Relaxed structures from a DFT study of B at the Σ7 (321)[-111] symmetric tilt grain boundary in bcc W

They can include metastable forms and reference structures, such as a clean host or a free molecule. Learned potentials proposed many of the starting structures, and made any amorphous part.

A slab (BW150), relaxed in r2SCAN with the first 20 atoms held:
151
Lattice="7.3185 6.8458 0 -6.4037 6.8458 0 0 0 37.47" pbc="T T F"
W -4.955 8.103 17.14
W -2.21 8.103 17.14
W 0.534 8.103 17.14
W 3.279 8.103 17.14
W 6.023 8.103 17.14
W -4.148 5.714 18.23
W -1.404 5.714 18.23
W 1.34 5.714 18.23
W 4.085 5.714 18.23
W 0.426 12.56 18.23
W 0.452 1.221 19.475
W -3.207 8.066 19.475
W -0.463 8.066 19.475
W 2.282 8.066 19.475
W 5.026 8.066 19.475
W -3.259 3.733 19.985
W -0.514 3.733 19.985
W 2.23 3.733 19.985
W -1.43 10.579 19.985
W 1.315 10.579 19.985
W -4.16 5.556 6.502
W -1.416 5.557 6.502
W 1.329 5.556 6.502
W 4.073 5.557 6.502
W 0.414 12.402 6.502
W -0.474 3.158 7.254
W 2.27 3.158 7.254
W -1.389 10.004 7.254
W 1.356 10.004 7.254
W 4.1 10.004 7.254
W 0.517 0.73 7.964
W -3.142 7.576 7.964
W -0.398 7.576 7.964
W 2.347 7.576 7.964
W 5.091 7.576 7.964
W -2.243 5.127 8.86
W 0.501 5.127 8.859
W 3.246 5.127 8.859
W -0.413 11.973 8.859
W 2.331 11.973 8.859
W -1.315 2.678 9.692
W 1.429 2.677 9.692
W -2.23 9.523 9.692
W 0.514 9.523 9.692
W 3.259 9.523 9.692
W -4.059 7.081 10.536
W -1.315 7.081 10.536
W 1.43 7.081 10.536
W 4.174 7.081 10.536
W 6.919 7.081 10.536
W -3.169 4.63 11.416
W -0.425 4.63 11.416
W 2.32 4.63 11.416
W -1.34 11.476 11.416
W 1.405 11.476 11.416
W 0.495 2.188 12.237
W -3.164 9.034 12.237
W -0.42 9.034 12.237
W 2.324 9.034 12.237
W 5.069 9.034 12.237
W -4.999 6.587 13.085
W -2.254 6.587 13.085
W 0.49 6.587 13.085
W 3.234 6.587 13.085
W 5.979 6.587 13.085
W -1.338 4.146 13.96
W 1.406 4.146 13.96
W 4.151 4.146 13.96
W 0.491 10.992 13.96
W 3.236 10.992 13.96
W -0.415 1.722 14.736
W -4.074 8.568 14.735
W -1.33 8.568 14.735
W 1.415 8.568 14.736
W 4.159 8.568 14.735
W -3.181 6.084 15.614
W -0.436 6.084 15.614
W 2.308 6.084 15.614
W 5.052 6.084 15.614
W 1.393 12.93 15.614
W -2.299 3.697 16.599
W 0.445 3.697 16.599
W 3.19 3.697 16.599
W -0.47 10.543 16.599
W 2.275 10.543 16.6
W -4.141 6.104 21.025
W -1.396 6.104 21.025
W 1.348 6.103 21.025
W 4.092 6.103 21.023
W 0.434 12.949 21.023
W -1.391 1.748 21.886
W 1.356 1.75 21.889
W -2.304 8.596 21.888
W 0.439 8.596 21.888
W 3.183 8.594 21.887
W -2.316 4.163 22.655
W 0.43 4.164 22.656
W 3.175 4.164 22.657
W -0.486 11.01 22.655
W 2.257 11.01 22.652
W -5.979 6.609 23.549
W -3.234 6.61 23.549
W -0.491 6.611 23.546
W 2.253 6.609 23.546
W 4.999 6.609 23.547
W -0.49 2.22 24.38
W 2.256 2.218 24.384
W -1.405 9.063 24.385
W 1.336 9.063 24.383
W 4.081 9.067 24.378
W -1.403 4.65 25.207
W 1.344 4.648 25.212
W 4.087 4.649 25.215
W -4.151 4.654 25.209
W 0.429 11.495 25.212
W -5.064 7.103 26.059
W -2.317 7.099 26.066
W 0.423 7.099 26.064
W 3.168 7.096 26.06
W 5.913 7.102 26.06
W -2.314 2.704 26.898
W 0.451 2.704 26.923
W -3.205 9.552 26.938
W -0.471 9.556 26.939
W 2.267 9.555 26.932
W -0.457 5.138 27.772
W 2.282 5.149 27.776
W -3.216 5.153 27.765
W 5.035 5.152 27.776
W 1.36 11.997 27.774
W -0.469 0.765 28.613
W -4.127 7.58 28.622
W -1.379 7.574 28.636
W 1.346 7.599 28.609
W 4.081 7.59 28.604
W -1.442 3.176 29.394
W 1.43 3.195 29.517
W -2.265 10.052 29.509
W 0.438 10.051 29.518
W 3.144 10.055 29.493
W -5.098 5.632 30.218
W 3.145 5.644 30.2
W 5.886 5.672 30.229
W -2.358 5.603 30.251
W 0.39 5.568 30.283
W 0.355 1.295 31.019
W -3.297 7.997 30.976
W -0.557 8.007 30.988
W 2.175 8.022 30.962
W 4.928 8.088 30.958
B -0.177 3.531 31.121

A slab (BW149), relaxed in r2SCAN with the first 20 atoms held:
150
Lattice="7.3185 6.8458 0 -6.4037 6.8458 0 0 0 37.47" pbc="T T F"
W -4.955 8.103 17.14
W -2.21 8.103 17.14
W 0.534 8.103 17.14
W 3.279 8.103 17.14
W 6.023 8.103 17.14
W -4.148 5.714 18.23
W -1.404 5.714 18.23
W 1.34 5.714 18.23
W 4.085 5.714 18.23
W 0.426 12.56 18.23
W 0.452 1.221 19.475
W -3.207 8.066 19.475
W -0.463 8.066 19.475
W 2.282 8.066 19.475
W 5.026 8.066 19.475
W -3.259 3.733 19.985
W -0.514 3.733 19.985
W 2.23 3.733 19.985
W -1.43 10.579 19.985
W 1.315 10.579 19.985
W -4.159 5.557 6.501
W -1.415 5.557 6.501
W 1.33 5.557 6.501
W 4.074 5.557 6.501
W 0.415 12.403 6.501
W -0.473 3.159 7.254
W 2.271 3.159 7.254
W -1.388 10.004 7.254
W 1.356 10.004 7.254
W 4.101 10.004 7.254
W 0.518 0.731 7.963
W -3.141 7.576 7.964
W -0.397 7.576 7.963
W 2.348 7.576 7.964
W 5.092 7.576 7.963
W -2.242 5.128 8.859
W 0.502 5.128 8.859
W 3.246 5.128 8.859
W -0.413 11.973 8.859
W 2.332 11.973 8.859
W -1.315 2.678 9.691
W 1.43 2.678 9.691
W -2.229 9.524 9.691
W 0.515 9.524 9.691
W 3.259 9.524 9.691
W -4.059 7.082 10.535
W -1.314 7.082 10.536
W 1.43 7.082 10.536
W 4.175 7.082 10.536
W 6.919 7.082 10.536
W -3.169 4.63 11.416
W -0.424 4.63 11.416
W 2.32 4.63 11.416
W -1.339 11.476 11.416
W 1.405 11.476 11.416
W 0.495 2.189 12.237
W -3.164 9.035 12.237
W -0.42 9.035 12.237
W 2.325 9.035 12.237
W 5.069 9.035 12.237
W -4.998 6.588 13.084
W -2.254 6.588 13.085
W 0.49 6.588 13.085
W 3.235 6.588 13.085
W 5.979 6.588 13.085
W -1.338 4.146 13.96
W 1.406 4.146 13.96
W 4.151 4.146 13.96
W 0.492 10.992 13.96
W 3.236 10.992 13.96
W -0.415 1.723 14.735
W -4.074 8.568 14.735
W -1.33 8.568 14.735
W 1.415 8.568 14.735
W 4.159 8.568 14.735
W -3.18 6.084 15.614
W -0.436 6.084 15.614
W 2.308 6.084 15.614
W 5.053 6.084 15.614
W 1.393 12.93 15.614
W -2.299 3.697 16.599
W 0.445 3.697 16.6
W 3.19 3.697 16.599
W -0.469 10.543 16.599
W 2.275 10.543 16.599
W -4.14 6.104 21.024
W -1.397 6.104 21.026
W 1.349 6.104 21.024
W 4.093 6.104 21.026
W 0.432 12.951 21.027
W -1.39 1.751 21.89
W 1.354 1.75 21.889
W -2.307 8.597 21.888
W 0.439 8.596 21.887
W 3.184 8.597 21.887
W -2.316 4.166 22.657
W 0.43 4.165 22.656
W 3.173 4.164 22.656
W -0.486 11.011 22.657
W 2.258 11.011 22.654
W -5.979 6.611 23.546
W -0.49 6.611 23.546
W 2.255 6.61 23.545
W 4.998 6.611 23.547
W -3.239 6.611 23.55
W -0.491 2.218 24.385
W 2.251 2.218 24.388
W -1.406 9.065 24.379
W 1.339 9.067 24.38
W 4.081 9.068 24.383
W -1.404 4.649 25.21
W 1.341 4.649 25.209
W 4.082 4.648 25.211
W -4.152 4.656 25.215
W 0.426 11.5 25.209
W -5.068 7.105 26.078
W -2.325 7.1 26.056
W 0.43 7.1 26.054
W 3.17 7.101 26.054
W 5.911 7.103 26.058
W -2.304 2.717 26.932
W 0.447 2.709 26.941
W -3.207 9.545 26.936
W -0.462 9.565 26.922
W 2.28 9.561 26.929
W -0.468 5.135 27.768
W 2.28 5.135 27.775
W 5.017 5.14 27.766
W -3.21 5.162 27.778
W 1.363 11.999 27.786
W -1.368 7.585 28.547
W -0.506 0.756 28.612
W 1.363 7.598 28.606
W 4.086 7.594 28.602
W -4.134 7.616 28.659
W -1.4 3.216 29.501
W 1.356 3.175 29.484
W -2.294 10.003 29.518
W 0.452 10.047 29.498
W 3.194 10.051 29.516
W -5.136 5.646 30.195
W 0.37 5.628 30.197
W 3.105 5.618 30.214
W 5.837 5.606 30.204
W -2.379 5.694 30.212
B -2.749 7.952 30.451
W 0.236 1.185 30.938
W -0.565 8.01 30.917
W 2.191 8.018 30.972
W 4.908 8.011 30.961

A slab (W149), relaxed in r2SCAN with the first 20 atoms held:
149
Lattice="7.3185 6.8458 0 -6.4037 6.8458 0 0 0 37.47" pbc="T T F"
W -4.954 8.103 17.14
W -2.21 8.103 17.14
W 0.534 8.103 17.14
W 3.279 8.103 17.14
W 6.023 8.103 17.14
W -4.148 5.715 18.23
W -1.404 5.715 18.23
W 1.34 5.715 18.23
W 4.085 5.715 18.23
W 0.426 12.56 18.23
W 0.452 1.221 19.475
W -3.207 8.066 19.475
W -0.463 8.066 19.475
W 2.281 8.066 19.475
W 5.026 8.066 19.475
W -3.259 3.733 19.985
W -0.515 3.733 19.985
W 2.23 3.733 19.985
W -1.43 10.579 19.985
W 1.315 10.579 19.985
W -4.159 5.557 6.501
W -1.415 5.557 6.501
W 1.329 5.557 6.501
W 4.074 5.557 6.501
W 0.414 12.403 6.501
W -0.474 3.159 7.253
W 2.271 3.159 7.253
W -1.389 10.005 7.253
W 1.356 10.005 7.253
W 4.101 10.005 7.253
W 0.518 0.731 7.963
W -3.142 7.577 7.963
W -0.397 7.577 7.963
W 2.347 7.577 7.963
W 5.092 7.577 7.963
W -2.243 5.128 8.859
W 0.502 5.128 8.859
W 3.246 5.128 8.859
W -0.413 11.974 8.859
W 2.331 11.974 8.859
W -1.315 2.678 9.691
W 1.43 2.678 9.691
W -2.229 9.524 9.691
W 0.515 9.524 9.691
W 3.259 9.524 9.691
W -4.059 7.082 10.535
W -1.314 7.082 10.535
W 1.43 7.082 10.535
W 4.175 7.082 10.535
W 6.919 7.082 10.535
W -3.169 4.631 11.416
W -0.424 4.631 11.416
W 2.32 4.631 11.416
W -1.339 11.477 11.416
W 1.405 11.477 11.416
W 0.495 2.189 12.237
W -3.164 9.035 12.237
W -0.42 9.035 12.237
W 2.325 9.035 12.237
W 5.069 9.035 12.237
W -4.999 6.588 13.084
W -2.254 6.588 13.084
W 0.49 6.588 13.084
W 3.235 6.588 13.084
W 5.979 6.588 13.084
W -1.338 4.146 13.96
W 1.406 4.146 13.96
W 4.151 4.147 13.96
W 0.492 10.992 13.96
W 3.236 10.992 13.96
W -0.415 1.723 14.735
W -4.074 8.568 14.735
W -1.33 8.568 14.735
W 1.415 8.569 14.735
W 4.159 8.568 14.735
W -3.18 6.084 15.613
W -0.436 6.084 15.614
W 2.308 6.085 15.614
W 5.053 6.084 15.614
W 1.393 12.93 15.614
W -2.299 3.697 16.599
W 0.445 3.697 16.599
W 3.19 3.697 16.598
W -0.469 10.543 16.599
W 2.275 10.543 16.599
W -4.138 6.104 21.024
W -1.398 6.104 21.026
W 1.349 6.104 21.024
W 4.094 6.104 21.026
W 0.434 12.952 21.029
W -1.388 1.75 21.89
W 1.356 1.75 21.89
W -2.306 8.596 21.89
W 0.439 8.595 21.888
W 3.185 8.596 21.886
W -2.314 4.166 22.657
W 0.431 4.164 22.656
W 3.174 4.164 22.655
W -0.484 11.01 22.659
W 2.259 11.011 22.655
W -5.975 6.609 23.546
W -0.49 6.612 23.547
W 2.255 6.61 23.546
W 5 6.611 23.546
W -3.237 6.611 23.553
W -0.489 2.214 24.386
W 2.254 2.216 24.392
W -1.406 9.065 24.38
W 1.342 9.065 24.378
W 4.083 9.066 24.38
W -1.404 4.648 25.21
W 1.342 4.65 25.207
W 4.084 4.644 25.212
W -4.146 4.654 25.215
W 0.427 11.502 25.209
W -5.057 7.105 26.09
W -2.315 7.103 26.07
W 0.422 7.102 26.057
W 3.174 7.101 26.051
W 5.917 7.099 26.054
W -2.299 2.715 26.93
W 0.448 2.709 26.936
W -3.211 9.542 26.937
W -0.459 9.553 26.92
W 2.281 9.556 26.921
W 2.274 5.141 27.762
W 5.012 5.133 27.773
W -3.208 5.157 27.778
W -0.464 5.153 27.764
W 1.369 11.992 27.781
W -0.489 0.749 28.605
W -1.407 7.603 28.63
W 1.354 7.589 28.592
W 4.094 7.59 28.596
W -4.122 7.616 28.675
W -1.408 3.216 29.49
W 1.356 3.188 29.455
W 0.452 10.037 29.489
W 3.183 10.029 29.511
W -2.281 10.052 29.469
W -5.121 5.628 30.186
W -2.37 5.613 30.185
W 0.366 5.637 30.203
W 3.109 5.623 30.211
W 5.85 5.616 30.203
W 0.283 1.186 30.92
W -0.477 8.027 30.937
W 2.184 8.015 30.951
W 4.928 8.012 30.953

A slab (BW150), relaxed in r2SCAN with the first 20 atoms held:
151
Lattice="7.3185 6.8458 0 -6.4037 6.8458 0 0 0 37.47" pbc="T T F"
W -4.955 8.103 17.14
W -2.21 8.103 17.14
W 0.534 8.103 17.14
W 3.279 8.103 17.14
W 6.023 8.103 17.14
W -4.148 5.714 18.23
W -1.404 5.714 18.23
W 1.34 5.714 18.23
W 4.085 5.714 18.23
W 0.426 12.56 18.23
W 0.452 1.221 19.475
W -3.207 8.066 19.475
W -0.463 8.066 19.475
W 2.282 8.066 19.475
W 5.026 8.066 19.475
W -3.259 3.733 19.985
W -0.514 3.733 19.985
W 2.23 3.733 19.985
W -1.43 10.579 19.985
W 1.315 10.579 19.985
W -4.159 5.557 6.501
W -1.415 5.557 6.501
W 1.33 5.557 6.501
W 4.074 5.557 6.501
W 0.415 12.403 6.501
W -0.473 3.159 7.254
W 2.271 3.159 7.254
W -1.388 10.004 7.254
W 1.356 10.004 7.254
W 4.101 10.004 7.254
W 0.518 0.731 7.963
W -3.141 7.576 7.963
W -0.397 7.576 7.963
W 2.348 7.576 7.963
W 5.092 7.576 7.963
W -2.242 5.128 8.859
W 0.502 5.128 8.859
W 3.247 5.128 8.859
W -0.413 11.973 8.859
W 2.332 11.973 8.859
W -1.314 2.678 9.691
W 1.43 2.678 9.691
W -2.229 9.524 9.691
W 0.515 9.524 9.691
W 3.26 9.524 9.691
W -4.058 7.082 10.535
W -1.314 7.082 10.535
W 1.43 7.082 10.535
W 4.175 7.082 10.535
W 6.919 7.082 10.535
W -3.169 4.631 11.416
W -0.424 4.63 11.416
W 2.32 4.63 11.416
W -1.339 11.476 11.416
W 1.405 11.476 11.416
W 0.495 2.189 12.237
W -3.164 9.035 12.237
W -0.42 9.035 12.237
W 2.325 9.035 12.237
W 5.069 9.035 12.237
W -4.998 6.588 13.085
W -2.254 6.588 13.084
W 0.491 6.588 13.084
W 3.235 6.587 13.084
W 5.979 6.588 13.084
W -1.338 4.146 13.96
W 1.407 4.146 13.96
W 4.151 4.146 13.96
W 0.492 10.992 13.96
W 3.236 10.992 13.96
W -0.415 1.722 14.735
W -4.074 8.568 14.735
W -1.33 8.568 14.735
W 1.415 8.568 14.735
W 4.159 8.568 14.735
W -3.18 6.084 15.614
W -0.436 6.084 15.614
W 2.308 6.084 15.614
W 5.053 6.084 15.614
W 1.393 12.93 15.614
W -2.299 3.697 16.599
W 0.445 3.697 16.599
W 3.19 3.697 16.599
W -0.47 10.543 16.599
W 2.275 10.543 16.599
W -4.138 6.106 21.025
W -1.394 6.104 21.026
W 1.348 6.103 21.027
W 4.093 6.104 21.025
W 0.434 12.95 21.024
W -1.388 1.75 21.885
W 1.357 1.752 21.889
W -2.303 8.595 21.889
W 0.439 8.592 21.89
W 3.184 8.594 21.886
W -2.311 4.165 22.653
W 0.431 4.166 22.66
W 3.173 4.164 22.659
W -0.487 11.009 22.651
W 2.26 11.009 22.651
W -5.977 6.612 23.541
W -3.228 6.613 23.547
W 4.997 6.61 23.546
W -0.489 6.61 23.556
W 2.252 6.608 23.552
W -0.487 2.22 24.38
W 2.258 2.219 24.388
W -1.407 9.061 24.391
W 1.336 9.06 24.379
W 4.086 9.062 24.372
W -4.147 4.65 25.19
W 4.083 4.649 25.212
W -1.397 4.652 25.216
W 1.34 4.651 25.224
W 0.424 11.494 25.197
W 5.917 7.102 26.049
W -5.055 7.106 26.054
W -2.31 7.105 26.088
W 0.421 7.096 26.087
W 3.164 7.096 26.065
W -2.295 2.7 26.911
W 0.46 2.713 26.934
W -0.478 9.546 26.921
W 2.28 9.544 26.9
W -3.21 9.549 26.951
W -3.216 5.141 27.727
W 1.363 12.009 27.73
W -0.475 5.149 27.809
W 2.274 5.149 27.794
W 5.018 5.142 27.763
W -0.465 0.745 28.597
W -4.121 7.579 28.629
W 4.109 7.583 28.598
W -1.379 7.619 28.712
W 1.341 7.606 28.651
W 0.506 10.122 29.395
W -1.355 3.142 29.466
W 1.363 3.188 29.527
W -2.309 10.049 29.536
W 3.205 10.002 29.46
W -2.52 5.402 30.19
W -5.176 5.619 30.196
W 3.128 5.626 30.226
W 5.846 5.618 30.219
W 0.37 5.683 30.244
W 0.372 1.169 30.977
W -3.281 7.998 30.987
W 4.974 8.026 30.964
W 2.255 8.065 30.989
B -1.355 6.835 31.139
W -0.343 8.59 31.158

A slab (W150), relaxed in r2SCAN with the first 20 atoms held:
150
Lattice="7.3185 6.8458 0 -6.4037 6.8458 0 0 0 37.47" pbc="T T F"
W -4.955 8.103 17.14
W -2.21 8.103 17.14
W 0.534 8.103 17.14
W 3.279 8.103 17.14
W 6.023 8.103 17.14
W -4.148 5.714 18.23
W -1.404 5.714 18.23
W 1.34 5.714 18.23
W 4.085 5.714 18.23
W 0.426 12.56 18.23
W 0.452 1.221 19.475
W -3.207 8.066 19.475
W -0.463 8.066 19.475
W 2.282 8.066 19.475
W 5.026 8.066 19.475
W -3.259 3.733 19.985
W -0.514 3.733 19.985
W 2.23 3.733 19.985
W -1.43 10.579 19.985
W 1.315 10.579 19.985
W -4.159 5.555 6.502
W -1.414 5.555 6.502
W 1.33 5.555 6.502
W 4.075 5.555 6.502
W 0.415 12.401 6.502
W -0.473 3.157 7.255
W 2.272 3.157 7.255
W -1.388 10.003 7.255
W 1.357 10.003 7.255
W 4.101 10.003 7.255
W 0.518 0.729 7.964
W -3.141 7.575 7.964
W -0.397 7.575 7.964
W 2.348 7.575 7.964
W 5.092 7.575 7.964
W -2.242 5.126 8.86
W 0.502 5.126 8.86
W 3.247 5.126 8.86
W -0.412 11.972 8.86
W 2.332 11.972 8.86
W -1.314 2.677 9.692
W 1.43 2.677 9.692
W -2.229 9.523 9.692
W 0.515 9.523 9.692
W 3.26 9.523 9.692
W -4.058 7.081 10.536
W -1.314 7.081 10.536
W 1.431 7.081 10.536
W 4.175 7.081 10.536
W 6.92 7.081 10.536
W -3.168 4.63 11.417
W -0.424 4.629 11.417
W 2.32 4.63 11.417
W -1.339 11.475 11.417
W 1.406 11.475 11.417
W 0.496 2.188 12.238
W -3.164 9.034 12.238
W -0.419 9.034 12.238
W 2.325 9.034 12.238
W 5.07 9.034 12.238
W -4.998 6.587 13.085
W -2.254 6.587 13.085
W 0.491 6.587 13.085
W 3.235 6.587 13.085
W 5.98 6.587 13.085
W -1.338 4.146 13.961
W 1.407 4.146 13.961
W 4.151 4.146 13.961
W 0.492 10.991 13.961
W 3.236 10.991 13.961
W -0.415 1.722 14.736
W -4.074 8.568 14.736
W -1.329 8.568 14.736
W 1.415 8.568 14.736
W 4.16 8.568 14.736
W -3.18 6.084 15.614
W -0.436 6.084 15.614
W 2.308 6.084 15.614
W 5.053 6.084 15.614
W 1.394 12.93 15.614
W -2.299 3.697 16.6
W 0.445 3.697 16.6
W 3.19 3.697 16.6
W -0.47 10.543 16.6
W 2.275 10.543 16.6
W -4.14 6.104 21.024
W -1.395 6.104 21.024
W 1.349 6.104 21.024
W 4.094 6.104 21.024
W 0.434 12.949 21.024
W -1.39 1.75 21.888
W 1.355 1.75 21.888
W -2.304 8.595 21.888
W 0.44 8.595 21.888
W 3.185 8.595 21.888
W -2.315 4.164 22.655
W 0.43 4.164 22.655
W 3.174 4.164 22.655
W -0.485 11.01 22.655
W 2.259 11.01 22.655
W -5.979 6.61 23.547
W -3.234 6.61 23.547
W -0.49 6.61 23.547
W 2.255 6.61 23.547
W 4.999 6.61 23.547
W -0.491 2.219 24.381
W 2.254 2.219 24.381
W -1.405 9.065 24.381
W 1.339 9.065 24.381
W 4.083 9.065 24.381
W -4.148 4.65 25.209
W -1.403 4.65 25.209
W 1.341 4.65 25.209
W 4.086 4.65 25.209
W 0.426 11.495 25.209
W -5.064 7.1 26.059
W -2.32 7.1 26.059
W 0.425 7.1 26.059
W 3.169 7.1 26.059
W 5.914 7.1 26.059
W -2.296 2.709 26.929
W 0.448 2.709 26.929
W -3.211 9.555 26.929
W -0.466 9.555 26.929
W 2.278 9.555 26.929
W -3.21 5.144 27.771
W -0.465 5.144 27.771
W 2.279 5.144 27.771
W 5.024 5.144 27.771
W 1.364 11.99 27.771
W -0.48 0.75 28.608
W -4.139 7.596 28.608
W -1.395 7.596 28.609
W 1.35 7.596 28.609
W 4.094 7.596 28.608
W -1.376 3.198 29.502
W 1.368 3.198 29.503
W -2.292 10.044 29.503
W 0.453 10.044 29.503
W 3.197 10.044 29.502
W -5.117 5.626 30.209
W -2.373 5.626 30.209
W 0.371 5.626 30.209
W 3.116 5.626 30.209
W 5.86 5.626 30.209
W 0.348 1.179 30.965
W -3.312 8.024 30.965
W -0.567 8.024 30.965
W 2.177 8.024 30.965
W 4.921 8.025 30.965
